Relaxed point defects in YNi4Sn (Cmmm)

Each is one defect in a periodic cell, named by the atoms that it adds and removes. Nearby atoms may have rearranged, and its site needn't be the most stable one. Unless it was free, the lattice is the bulk crystal's, which may come from another functional.

One interstitial C atom (CNi12Sn3Y3), relaxed in r2SCAN with the lattice free:
19
Lattice="-2.674 4.4995 -4.0488 2.515 4.3983 4.0362 10.3893 -0.185 4.0356" pbc="T T T"
Sn -0.09 4.418 -1.997
C 1.247 2.168 0.027
Y 2.484 4.488 0.047
Ni 2.547 7.214 0.048
Y -0.149 8.746 -0.006
Ni 1.253 2.2 1.898
Ni 6.442 2.075 2.045
Ni 8.938 2.083 1.979
Sn 5.128 4.297 1.993
Ni 6.362 6.524 2.039
Ni 3.946 2.068 2.111
Ni 3.756 6.534 2.193
Ni 10.177 5.835 4.03
Ni 7.71 7.039 4.031
Ni 7.688 1.51 4.095
Ni 10.027 2.677 4.05
Y 7.699 4.275 4.063
Ni 5.372 5.873 4.076
Sn 10.271 4.252 6.133
